Relaxed structures from a DFT study of CF4 adsorbed on Ir(111)

They can include metastable forms and reference structures, such as a clean host or a free molecule. Learned potentials proposed many of the starting structures, and made any amorphous part.

A slab (CF4Ir96), relaxed in rev-vdW-DF2 with the first 64 atoms held:
101
Lattice="10.9144 0 0 -5.4572 9.4522 0 0 0 30" pbc="T T F"
Ir 1.364 0.788 6
Ir 4.093 0.788 6
Ir 6.822 0.788 6
Ir 9.55 0.788 6
Ir 0 3.151 6
Ir 2.729 3.151 6
Ir 5.457 3.151 6
Ir 8.186 3.151 6
Ir -1.364 5.514 6
Ir 1.364 5.514 6
Ir 4.093 5.514 6
Ir 6.822 5.514 6
Ir -2.729 7.877 6
Ir 0 7.877 6
Ir 2.729 7.877 6
Ir 5.457 7.877 6
Ir 0 0 8.228
Ir 2.729 0 8.228
Ir 5.457 0 8.228
Ir 8.186 0 8.228
Ir -1.364 2.363 8.228
Ir 1.364 2.363 8.228
Ir 4.093 2.363 8.228
Ir 6.822 2.363 8.228
Ir -2.729 4.726 8.228
Ir 0 4.726 8.228
Ir 2.729 4.726 8.228
Ir 5.457 4.726 8.228
Ir -4.093 7.089 8.228
Ir -1.364 7.089 8.228
Ir 1.364 7.089 8.228
Ir 4.093 7.089 8.228
Ir 0 1.575 10.456
Ir 2.729 1.575 10.456
Ir 5.457 1.575 10.456
Ir 8.186 1.575 10.456
Ir -1.364 3.938 10.456
Ir 1.364 3.938 10.456
Ir 4.093 3.938 10.456
Ir 6.822 3.938 10.456
Ir -2.729 6.301 10.456
Ir 0 6.301 10.456
Ir 2.729 6.301 10.456
Ir 5.457 6.301 10.456
Ir -4.093 8.665 10.456
Ir -1.364 8.665 10.456
Ir 1.364 8.665 10.456
Ir 4.093 8.665 10.456
Ir 1.364 0.788 12.684
Ir 4.093 0.788 12.684
Ir 6.822 0.788 12.684
Ir 9.55 0.788 12.684
Ir 0 3.151 12.684
Ir 2.729 3.151 12.684
Ir 5.457 3.151 12.684
Ir 8.186 3.151 12.684
Ir -1.364 5.514 12.684
Ir 1.364 5.514 12.684
Ir 4.093 5.514 12.684
Ir 6.822 5.514 12.684
Ir -2.729 7.877 12.684
Ir 0 7.877 12.684
Ir 2.729 7.877 12.684
Ir 5.457 7.877 12.684
Ir -1.36 2.361 14.903
Ir 1.368 2.361 14.903
Ir 4.097 2.36 14.902
Ir 6.825 2.361 14.903
Ir -2.725 4.724 14.903
Ir 0.004 4.724 14.903
Ir 2.732 4.724 14.902
Ir 5.461 4.724 14.903
Ir -4.089 7.087 14.902
Ir -1.36 7.087 14.903
Ir 1.368 7.087 14.903
Ir 4.096 7.087 14.902
Ir -5.453 9.45 14.903
Ir -2.725 9.45 14.903
Ir 0.004 9.45 14.903
Ir 2.732 9.45 14.903
Ir 0.012 1.568 17.085
Ir 2.741 1.568 17.085
Ir 5.47 1.568 17.085
Ir 8.198 1.568 17.085
Ir -1.352 3.931 17.085
Ir 1.377 3.931 17.085
Ir 4.105 3.931 17.084
Ir 6.835 3.931 17.084
Ir -2.716 6.294 17.085
Ir 0.013 6.294 17.085
Ir 2.741 6.294 17.085
Ir 5.47 6.295 17.084
Ir -4.08 8.657 17.085
Ir -1.352 8.657 17.085
Ir 1.377 8.657 17.085
Ir 4.105 8.657 17.085
F 4.319 4.102 20.601
F 6.501 4.157 20.622
F 5.362 6.02 20.598
C 5.39 4.763 21.052
F 5.376 4.773 22.386

A slab (CF4Ir96), relaxed in rev-vdW-DF2 with the first 64 atoms held:
101
Lattice="10.9144 0 0 -5.4572 9.4522 0 0 0 30" pbc="T T F"
Ir 1.364 0.788 6
Ir 4.093 0.788 6
Ir 6.822 0.788 6
Ir 9.55 0.788 6
Ir 0 3.151 6
Ir 2.729 3.151 6
Ir 5.457 3.151 6
Ir 8.186 3.151 6
Ir -1.364 5.514 6
Ir 1.364 5.514 6
Ir 4.093 5.514 6
Ir 6.822 5.514 6
Ir -2.729 7.877 6
Ir 0 7.877 6
Ir 2.729 7.877 6
Ir 5.457 7.877 6
Ir 0 0 8.228
Ir 2.729 0 8.228
Ir 5.457 0 8.228
Ir 8.186 0 8.228
Ir -1.364 2.363 8.228
Ir 1.364 2.363 8.228
Ir 4.093 2.363 8.228
Ir 6.822 2.363 8.228
Ir -2.729 4.726 8.228
Ir 0 4.726 8.228
Ir 2.729 4.726 8.228
Ir 5.457 4.726 8.228
Ir -4.093 7.089 8.228
Ir -1.364 7.089 8.228
Ir 1.364 7.089 8.228
Ir 4.093 7.089 8.228
Ir 0 1.575 10.456
Ir 2.729 1.575 10.456
Ir 5.457 1.575 10.456
Ir 8.186 1.575 10.456
Ir -1.364 3.938 10.456
Ir 1.364 3.938 10.456
Ir 4.093 3.938 10.456
Ir 6.822 3.938 10.456
Ir -2.729 6.301 10.456
Ir 0 6.301 10.456
Ir 2.729 6.301 10.456
Ir 5.457 6.301 10.456
Ir -4.093 8.665 10.456
Ir -1.364 8.665 10.456
Ir 1.364 8.665 10.456
Ir 4.093 8.665 10.456
Ir 1.364 0.788 12.684
Ir 4.093 0.788 12.684
Ir 6.822 0.788 12.684
Ir 9.55 0.788 12.684
Ir 0 3.151 12.684
Ir 2.729 3.151 12.684
Ir 5.457 3.151 12.684
Ir 8.186 3.151 12.684
Ir -1.364 5.514 12.684
Ir 1.364 5.514 12.684
Ir 4.093 5.514 12.684
Ir 6.822 5.514 12.684
Ir -2.729 7.877 12.684
Ir 0 7.877 12.684
Ir 2.729 7.877 12.684
Ir 5.457 7.877 12.684
Ir -1.36 2.361 14.903
Ir 1.368 2.361 14.902
Ir 4.097 2.361 14.903
Ir 6.826 2.361 14.902
Ir -2.724 4.724 14.903
Ir 0.004 4.724 14.903
Ir 2.733 4.724 14.903
Ir 5.461 4.724 14.903
Ir -4.089 7.087 14.903
Ir -1.36 7.086 14.902
Ir 1.368 7.087 14.903
Ir 4.097 7.087 14.903
Ir -5.453 9.45 14.903
Ir -2.725 9.45 14.903
Ir 0.004 9.45 14.903
Ir 2.733 9.45 14.903
Ir 0.013 1.568 17.085
Ir 2.741 1.568 17.084
Ir 5.471 1.568 17.084
Ir 8.198 1.568 17.085
Ir -1.352 3.931 17.085
Ir 1.377 3.931 17.085
Ir 4.106 3.931 17.085
Ir 6.834 3.931 17.085
Ir -2.716 6.294 17.085
Ir 0.013 6.294 17.085
Ir 2.741 6.294 17.085
Ir 5.47 6.294 17.085
Ir -4.08 8.657 17.085
Ir -1.352 8.657 17.084
Ir 1.377 8.657 17.085
Ir 4.106 8.657 17.085
F 3.03 1.429 20.605
F 5.212 1.41 20.601
F -1.353 8.981 20.605
C 4.116 0.79 21.049
F 4.119 0.791 22.383

A slab (CF4Ir96), relaxed in rev-vdW-DF2 with the first 64 atoms held:
101
Lattice="10.9144 0 0 -5.4572 9.4522 0 0 0 30" pbc="T T F"
Ir 1.364 0.788 6
Ir 4.093 0.788 6
Ir 6.822 0.788 6
Ir 9.55 0.788 6
Ir 0 3.151 6
Ir 2.729 3.151 6
Ir 5.457 3.151 6
Ir 8.186 3.151 6
Ir -1.364 5.514 6
Ir 1.364 5.514 6
Ir 4.093 5.514 6
Ir 6.822 5.514 6
Ir -2.729 7.877 6
Ir 0 7.877 6
Ir 2.729 7.877 6
Ir 5.457 7.877 6
Ir 0 0 8.228
Ir 2.729 0 8.228
Ir 5.457 0 8.228
Ir 8.186 0 8.228
Ir -1.364 2.363 8.228
Ir 1.364 2.363 8.228
Ir 4.093 2.363 8.228
Ir 6.822 2.363 8.228
Ir -2.729 4.726 8.228
Ir 0 4.726 8.228
Ir 2.729 4.726 8.228
Ir 5.457 4.726 8.228
Ir -4.093 7.089 8.228
Ir -1.364 7.089 8.228
Ir 1.364 7.089 8.228
Ir 4.093 7.089 8.228
Ir 0 1.575 10.456
Ir 2.729 1.575 10.456
Ir 5.457 1.575 10.456
Ir 8.186 1.575 10.456
Ir -1.364 3.938 10.456
Ir 1.364 3.938 10.456
Ir 4.093 3.938 10.456
Ir 6.822 3.938 10.456
Ir -2.729 6.301 10.456
Ir 0 6.301 10.456
Ir 2.729 6.301 10.456
Ir 5.457 6.301 10.456
Ir -4.093 8.665 10.456
Ir -1.364 8.665 10.456
Ir 1.364 8.665 10.456
Ir 4.093 8.665 10.456
Ir 1.364 0.788 12.684
Ir 4.093 0.788 12.684
Ir 6.822 0.788 12.684
Ir 9.55 0.788 12.684
Ir 0 3.151 12.684
Ir 2.729 3.151 12.684
Ir 5.457 3.151 12.684
Ir 8.186 3.151 12.684
Ir -1.364 5.514 12.684
Ir 1.364 5.514 12.684
Ir 4.093 5.514 12.684
Ir 6.822 5.514 12.684
Ir -2.729 7.877 12.684
Ir 0 7.877 12.684
Ir 2.729 7.877 12.684
Ir 5.457 7.877 12.684
Ir -1.36 2.361 14.903
Ir 1.368 2.361 14.903
Ir 4.097 2.36 14.903
Ir 6.826 2.36 14.902
Ir -2.724 4.724 14.902
Ir 0.004 4.724 14.903
Ir 2.733 4.724 14.903
Ir 5.461 4.724 14.903
Ir -4.089 7.087 14.902
Ir -1.36 7.087 14.903
Ir 1.368 7.087 14.903
Ir 4.097 7.087 14.902
Ir -5.453 9.45 14.903
Ir -2.724 9.45 14.903
Ir 0.004 9.45 14.903
Ir 2.733 9.45 14.903
Ir 0.013 1.568 17.085
Ir 2.741 1.568 17.085
Ir 5.47 1.568 17.085
Ir 8.198 1.568 17.085
Ir -1.351 3.931 17.085
Ir 1.377 3.931 17.085
Ir 4.105 3.931 17.084
Ir 6.835 3.931 17.083
Ir -2.716 6.294 17.085
Ir 0.013 6.294 17.085
Ir 2.741 6.294 17.085
Ir 5.47 6.295 17.084
Ir -4.08 8.657 17.085
Ir -1.352 8.657 17.085
Ir 1.377 8.657 17.085
Ir 4.106 8.657 17.085
F 4.538 4.088 20.637
F 6.718 4.161 20.581
F 5.563 6.014 20.596
C 5.618 4.757 21.05
F 5.652 4.768 22.384

A slab (CF4Ir96), relaxed in rev-vdW-DF2 with the first 64 atoms held:
101
Lattice="10.9144 0 0 -5.4572 9.4522 0 0 0 30" pbc="T T F"
Ir 1.364 0.788 6
Ir 4.093 0.788 6
Ir 6.822 0.788 6
Ir 9.55 0.788 6
Ir 0 3.151 6
Ir 2.729 3.151 6
Ir 5.457 3.151 6
Ir 8.186 3.151 6
Ir -1.364 5.514 6
Ir 1.364 5.514 6
Ir 4.093 5.514 6
Ir 6.822 5.514 6
Ir -2.729 7.877 6
Ir 0 7.877 6
Ir 2.729 7.877 6
Ir 5.457 7.877 6
Ir 0 0 8.228
Ir 2.729 0 8.228
Ir 5.457 0 8.228
Ir 8.186 0 8.228
Ir -1.364 2.363 8.228
Ir 1.364 2.363 8.228
Ir 4.093 2.363 8.228
Ir 6.822 2.363 8.228
Ir -2.729 4.726 8.228
Ir 0 4.726 8.228
Ir 2.729 4.726 8.228
Ir 5.457 4.726 8.228
Ir -4.093 7.089 8.228
Ir -1.364 7.089 8.228
Ir 1.364 7.089 8.228
Ir 4.093 7.089 8.228
Ir 0 1.575 10.456
Ir 2.729 1.575 10.456
Ir 5.457 1.575 10.456
Ir 8.186 1.575 10.456
Ir -1.364 3.938 10.456
Ir 1.364 3.938 10.456
Ir 4.093 3.938 10.456
Ir 6.822 3.938 10.456
Ir -2.729 6.301 10.456
Ir 0 6.301 10.456
Ir 2.729 6.301 10.456
Ir 5.457 6.301 10.456
Ir -4.093 8.665 10.456
Ir -1.364 8.665 10.456
Ir 1.364 8.665 10.456
Ir 4.093 8.665 10.456
Ir 1.364 0.788 12.684
Ir 4.093 0.788 12.684
Ir 6.822 0.788 12.684
Ir 9.55 0.788 12.684
Ir 0 3.151 12.684
Ir 2.729 3.151 12.684
Ir 5.457 3.151 12.684
Ir 8.186 3.151 12.684
Ir -1.364 5.514 12.684
Ir 1.364 5.514 12.684
Ir 4.093 5.514 12.684
Ir 6.822 5.514 12.684
Ir -2.729 7.877 12.684
Ir 0 7.877 12.684
Ir 2.729 7.877 12.684
Ir 5.457 7.877 12.684
Ir -1.36 2.361 14.903
Ir 1.368 2.361 14.903
Ir 4.097 2.361 14.903
Ir 6.825 2.361 14.903
Ir -2.725 4.724 14.902
Ir 0.004 4.724 14.903
Ir 2.733 4.724 14.903
Ir 5.461 4.724 14.903
Ir -4.089 7.087 14.903
Ir -1.361 7.087 14.903
Ir 1.368 7.087 14.902
Ir 4.097 7.087 14.903
Ir -5.453 9.45 14.903
Ir -2.725 9.45 14.903
Ir 0.004 9.45 14.903
Ir 2.733 9.45 14.903
Ir 0.012 1.568 17.085
Ir 2.741 1.568 17.085
Ir 5.47 1.568 17.085
Ir 8.198 1.568 17.085
Ir -1.352 3.931 17.084
Ir 1.378 3.931 17.084
Ir 4.105 3.931 17.085
Ir 6.834 3.931 17.085
Ir -2.716 6.294 17.085
Ir 0.012 6.295 17.084
Ir 2.741 6.294 17.085
Ir 5.47 6.294 17.085
Ir -4.08 8.657 17.085
Ir -1.352 8.657 17.085
Ir 1.377 8.657 17.085
Ir 4.105 8.657 17.085
F -1.118 4.149 20.6
F 1.064 4.091 20.61
F 0.023 6.01 20.596
C -0.013 4.752 21.047
F -0.019 4.759 22.381

A slab (CF4Ir96), relaxed in rev-vdW-DF2 with the first 64 atoms held:
101
Lattice="10.9144 0 0 -5.4572 9.4522 0 0 0 30" pbc="T T F"
Ir 1.364 0.788 6
Ir 4.093 0.788 6
Ir 6.822 0.788 6
Ir 9.55 0.788 6
Ir 0 3.151 6
Ir 2.729 3.151 6
Ir 5.457 3.151 6
Ir 8.186 3.151 6
Ir -1.364 5.514 6
Ir 1.364 5.514 6
Ir 4.093 5.514 6
Ir 6.822 5.514 6
Ir -2.729 7.877 6
Ir 0 7.877 6
Ir 2.729 7.877 6
Ir 5.457 7.877 6
Ir 0 0 8.228
Ir 2.729 0 8.228
Ir 5.457 0 8.228
Ir 8.186 0 8.228
Ir -1.364 2.363 8.228
Ir 1.364 2.363 8.228
Ir 4.093 2.363 8.228
Ir 6.822 2.363 8.228
Ir -2.729 4.726 8.228
Ir 0 4.726 8.228
Ir 2.729 4.726 8.228
Ir 5.457 4.726 8.228
Ir -4.093 7.089 8.228
Ir -1.364 7.089 8.228
Ir 1.364 7.089 8.228
Ir 4.093 7.089 8.228
Ir 0 1.575 10.456
Ir 2.729 1.575 10.456
Ir 5.457 1.575 10.456
Ir 8.186 1.575 10.456
Ir -1.364 3.938 10.456
Ir 1.364 3.938 10.456
Ir 4.093 3.938 10.456
Ir 6.822 3.938 10.456
Ir -2.729 6.301 10.456
Ir 0 6.301 10.456
Ir 2.729 6.301 10.456
Ir 5.457 6.301 10.456
Ir -4.093 8.665 10.456
Ir -1.364 8.665 10.456
Ir 1.364 8.665 10.456
Ir 4.093 8.665 10.456
Ir 1.364 0.788 12.684
Ir 4.093 0.788 12.684
Ir 6.822 0.788 12.684
Ir 9.55 0.788 12.684
Ir 0 3.151 12.684
Ir 2.729 3.151 12.684
Ir 5.457 3.151 12.684
Ir 8.186 3.151 12.684
Ir -1.364 5.514 12.684
Ir 1.364 5.514 12.684
Ir 4.093 5.514 12.684
Ir 6.822 5.514 12.684
Ir -2.729 7.877 12.684
Ir 0 7.877 12.684
Ir 2.729 7.877 12.684
Ir 5.457 7.877 12.684
Ir -1.36 2.361 14.903
Ir 1.368 2.361 14.903
Ir 4.097 2.361 14.903
Ir 6.826 2.36 14.903
Ir -2.725 4.723 14.903
Ir 0.004 4.724 14.903
Ir 2.733 4.724 14.903
Ir 5.461 4.723 14.902
Ir -4.089 7.087 14.903
Ir -1.36 7.087 14.903
Ir 1.368 7.087 14.903
Ir 4.097 7.087 14.902
Ir 0.004 9.45 14.903
Ir 2.732 9.45 14.903
Ir -5.453 9.45 14.902
Ir -2.724 9.45 14.902
Ir 0.013 1.568 17.085
Ir 2.741 1.568 17.085
Ir 5.47 1.568 17.085
Ir 8.199 1.568 17.085
Ir -1.352 3.931 17.085
Ir 1.377 3.931 17.085
Ir 4.106 3.931 17.085
Ir 6.834 3.931 17.085
Ir -2.715 6.294 17.084
Ir 0.013 6.294 17.085
Ir 2.741 6.294 17.085
Ir 5.469 6.294 17.084
Ir -4.08 8.658 17.084
Ir -1.352 8.657 17.085
Ir 1.377 8.657 17.085
Ir 4.106 8.657 17.085
F -3.007 6.46 20.611
F 5.726 6.51 20.613
F -4.055 8.375 20.585
C -4.083 7.122 21.048
F -4.081 7.141 22.383
